Relaxed crystal structures

AgNi2F6 (P21/c), relaxed in r2SCAN:
{"group": "P2_1/n", "cell": {"a": 4.732, "b": 4.732, "c": 9.722, "beta": 90.67}, "sites": [["Ag", "2a", 0, 0, 0], ["Ni", "4e", 0, 0.0074, 0.3315], ["F", "4e", 0.3176, 0.3152, 0.0011], ["F", "4e", 0.204, -0.1978, 0.1828], ["F", "4e", -0.2059, 0.219, 0.1875]]}

CsAgFeF6 (C2/c), relaxed in r2SCAN:
{"group": "C2/c", "cell": {"a": 11.074, "b": 10.54, "c": 7.74, "beta": 137.07}, "sites": [["Fe", "4a", 0, 0, 0], ["Ag", "4d", 0.25, 0.25, 0.5], ["Cs", "4e", 0, 0.6476, 0.25], ["F", "4e", 0, -0.019, 0.25], ["F", "4e", 0, 0.3355, 0.25], ["F", "8f", 0.169, 0.1377, 0.1953], ["F", "8f", -0.188, 0.1173, -0.187]]}

CsAgMnF6 (Imma), relaxed in r2SCANh:
{"group": "Imma", "cell": {"a": 7.557, "b": 7.683, "c": 10.248}, "sites": [["Cs", "4e", 0, 0.25, 0.6109], ["Ag", "4a", 0, 0, 0], ["Mn", "4c", 0.25, 0.25, 0.25], ["F", "4e", 0, 0.25, 0.2216], ["F", "4e", 0, 0.25, 0.9089], ["F", "16j", 0.2265, 0.0839, 0.3738]]}

CsAg2F5 (C2/c), relaxed in r2SCAN:
{"group": "C2/c", "cell": {"a": 10.8, "b": 11.557, "c": 6.592, "beta": 133.9}, "sites": [["Ag", "4a", 0, 0, 0], ["Ag", "4d", 0.25, 0.25, 0.5], ["Cs", "4e", 0, 0.6368, 0.25], ["F", "4e", 0, 0.3197, 0.25], ["F", "8f", 0.1492, 0.1375, 0.0874], ["F", "8f", -0.1927, 0.1067, -0.1143]]}

LiAgFeF6 (P42nm), relaxed in r2SCANh:
{"group": "P4_2nm", "cell": {"a": 4.699, "c": 9.757}, "sites": [["Ag", "2a", 0, 0, 0], ["Fe", "2a", 0, 0, 0.3304], ["Li", "2a", 0, 0, 0.6766], ["F", "4c", 0.3114, 0.3114, 0.9894], ["F", "4c", 0.2852, 0.2852, 0.323], ["F", "4c", 0.2974, 0.2974, 0.6906]]}

LiAgCoF6 (P42nm), relaxed in r2SCANh:
{"group": "P4_2nm", "cell": {"a": 4.659, "c": 9.762}, "sites": [["Ag", "2a", 0, 0, 0], ["Co", "2a", 0, 0, 0.33], ["Li", "2a", 0, 0, 0.6679], ["F", "4c", 0.3121, 0.3121, 0.9897], ["F", "4c", 0.2779, 0.2779, 0.3236], ["F", "4c", 0.2968, 0.2968, 0.6883]]}

LiAgNiF6 (P42nm), relaxed in r2SCANh:
{"group": "P4_2nm", "cell": {"a": 4.701, "c": 9.321}, "sites": [["Ag", "2a", 0, 0, 0], ["Ni", "2a", 0, 0, 0.3354], ["Li", "2a", 0, 0, 0.6665], ["F", "4c", 0.3106, 0.3106, 0.9963], ["F", "4c", 0.2954, 0.2954, 0.3323], ["F", "4c", 0.3038, 0.3038, 0.6748]]}

CsAgCoF6 (C2/c), relaxed in r2SCANh:
{"group": "C2/c", "cell": {"a": 11.009, "b": 10.406, "c": 7.71, "beta": 137.3}, "sites": [["Co", "4a", 0, 0, 0], ["Ag", "4d", 0.25, 0.25, 0.5], ["Cs", "4e", 0, 0.6486, 0.25], ["F", "4e", 0, -0.0175, 0.25], ["F", "4e", 0, 0.3399, 0.25], ["F", "8f", 0.1678, 0.1444, 0.192], ["F", "8f", -0.1878, 0.1107, -0.1881]]}

LiAgCoF6 (P42nm), relaxed in r2SCAN:
{"group": "P4_2nm", "cell": {"a": 4.675, "c": 9.783}, "sites": [["Ag", "2a", 0, 0, 0], ["Co", "2a", 0, 0, 0.3301], ["Li", "2a", 0, 0, 0.667], ["F", "4c", 0.313, 0.313, 0.9895], ["F", "4c", 0.2776, 0.2776, 0.3233], ["F", "4c", 0.2968, 0.2968, 0.6885]]}
